Relaxed structures from a DFT study of SiBr3Cl adsorbed on Mo/Si-terminated tetragonal MoSi2(110)

They can include metastable forms and reference structures, such as a clean host or a free molecule. Learned potentials proposed many of the starting structures, and made any amorphous part.

A slab (Br3ClMo28Si57), relaxed in rev-vdW-DF2 with the first 42 atoms held:
89
Lattice="12.0174 0 0 -6.0044 10.4182 0 0 0 25" pbc="T T F"
Si 10.746 0.245 6
Mo 8.155 0.744 6
Si 5.564 1.243 6
Si 3.021 1.733 6
Mo 0.43 2.232 6
Si 9.857 2.732 6
Si 7.314 3.222 6
Mo 4.723 3.721 6
Si 2.132 4.22 6
Si -0.411 4.71 6
Mo -3.002 5.209 6
Si 6.424 5.708 6
Si 3.881 6.198 6
Mo 1.29 6.697 6
Si -1.301 7.197 6
Si -3.844 7.686 6
Mo 5.583 8.186 6
Si 2.992 8.685 6
Si 0.449 9.175 6
Mo -2.142 9.674 6
Si -4.733 10.173 6
Mo 0 0 8.274
Si 9.426 0.499 8.274
Si 6.884 0.989 8.274
Mo 4.293 1.488 8.274
Si 1.702 1.988 8.274
Si -0.841 2.477 8.274
Mo 8.585 2.977 8.274
Si 5.994 3.476 8.274
Si 3.451 3.966 8.274
Mo 0.86 4.465 8.274
Si -1.731 4.964 8.274
Si 7.744 5.454 8.274
Mo 5.153 5.953 8.274
Si 2.562 6.452 8.274
Si 0.019 6.942 8.274
Mo -2.572 7.441 8.274
Si 6.854 7.941 8.274
Si 4.312 8.431 8.274
Mo 1.721 8.93 8.274
Si -0.871 9.429 8.274
Si -3.413 9.919 8.274
Mo 8.153 0.748 10.512
Mo 4.723 3.706 10.522
Mo 9.009 5.209 10.51
Mo 1.285 6.69 10.522
Mo 5.582 8.195 10.523
Mo -2.139 9.685 10.521
Si 10.739 0.245 10.574
Si 5.57 1.241 10.57
Si 3.02 1.734 10.603
Mo 0.429 2.233 10.551
Si 9.854 2.733 10.561
Si 7.313 3.222 10.569
Si 2.126 4.215 10.578
Si -0.418 4.713 10.572
Si 6.423 5.708 10.559
Si 3.879 6.198 10.555
Si -1.302 7.196 10.566
Si -3.847 7.687 10.561
Si 2.993 8.686 10.566
Si 0.447 9.176 10.561
Si -4.739 10.18 10.577
Mo 8.592 2.984 12.722
Mo 5.146 5.945 12.704
Mo -2.579 7.449 12.713
Mo 1.714 8.928 12.711
Si 9.382 0.498 12.82
Si 6.917 0.992 12.824
Mo 4.315 1.483 12.783
Si -0.83 2.475 12.795
Si 5.987 3.5 12.816
Si 3.475 3.976 12.783
Mo 0.858 4.492 12.773
Si -1.764 4.979 12.808
Si 7.763 5.451 12.822
Si 2.551 6.484 12.812
Si 0.039 6.966 12.819
Si 6.828 7.905 12.814
Si 4.326 8.402 12.82
Si -0.89 9.4 12.813
Si -3.396 9.909 12.78
Mo 6.001 10.392 12.777
Si 1.693 1.984 13.024
Br 0.144 0.01 15.441
Br 0.977 4.391 15.434
Br 4.217 1.501 15.466
Si 1.743 1.973 15.545
Cl 1.712 1.984 17.652

A slab (Br3ClMo28Si57), relaxed in rev-vdW-DF2 with the first 42 atoms held:
89
Lattice="12.0174 0 0 -6.0044 10.4182 0 0 0 25" pbc="T T F"
Si 10.746 0.245 6
Mo 8.155 0.744 6
Si 5.564 1.243 6
Si 3.021 1.733 6
Mo 0.43 2.232 6
Si 9.857 2.732 6
Si 7.314 3.222 6
Mo 4.723 3.721 6
Si 2.132 4.22 6
Si -0.411 4.71 6
Mo -3.002 5.209 6
Si 6.424 5.708 6
Si 3.881 6.198 6
Mo 1.29 6.697 6
Si -1.301 7.197 6
Si -3.844 7.686 6
Mo 5.583 8.186 6
Si 2.992 8.685 6
Si 0.449 9.175 6
Mo -2.142 9.674 6
Si -4.733 10.173 6
Mo 0 0 8.274
Si 9.426 0.499 8.274
Si 6.884 0.989 8.274
Mo 4.293 1.488 8.274
Si 1.702 1.988 8.274
Si -0.841 2.477 8.274
Mo 8.585 2.977 8.274
Si 5.994 3.476 8.274
Si 3.451 3.966 8.274
Mo 0.86 4.465 8.274
Si -1.731 4.964 8.274
Si 7.744 5.454 8.274
Mo 5.153 5.953 8.274
Si 2.562 6.452 8.274
Si 0.019 6.942 8.274
Mo -2.572 7.441 8.274
Si 6.854 7.941 8.274
Si 4.312 8.431 8.274
Mo 1.721 8.93 8.274
Si -0.871 9.429 8.274
Si -3.413 9.919 8.274
Mo 8.153 0.748 10.514
Mo 4.723 3.705 10.522
Mo 9.01 5.208 10.51
Mo 1.285 6.691 10.521
Mo 5.582 8.195 10.522
Mo -2.138 9.685 10.521
Si 10.738 0.245 10.574
Si 5.57 1.241 10.571
Si 3.021 1.733 10.604
Mo 0.428 2.233 10.552
Si 9.855 2.733 10.563
Si 7.313 3.221 10.57
Si 2.125 4.216 10.576
Si -0.419 4.713 10.571
Si 6.424 5.708 10.559
Si 3.88 6.199 10.554
Si -1.301 7.195 10.566
Si -3.846 7.686 10.559
Si 2.994 8.687 10.566
Si 0.448 9.176 10.562
Si -4.74 10.179 10.575
Mo 8.592 2.983 12.723
Mo 5.148 5.946 12.703
Mo -2.577 7.447 12.712
Mo 1.715 8.929 12.711
Si 9.385 0.499 12.821
Si 6.915 0.992 12.827
Mo 4.307 1.484 12.786
Si -0.826 2.475 12.806
Si 5.986 3.498 12.818
Si 3.476 3.982 12.775
Mo 0.863 4.494 12.773
Si -1.761 4.976 12.809
Si 7.765 5.45 12.822
Si 2.553 6.487 12.81
Si 0.04 6.968 12.821
Si 6.83 7.902 12.81
Si 4.328 8.402 12.82
Si -0.889 9.402 12.816
Si -3.397 9.902 12.772
Mo 6.005 10.39 12.777
Si 1.686 1.986 13.008
Cl 4.137 1.518 15.344
Br 1.088 4.398 15.423
Br -5.756 10.378 15.429
Si 1.858 1.952 15.508
Br 1.89 1.95 17.789
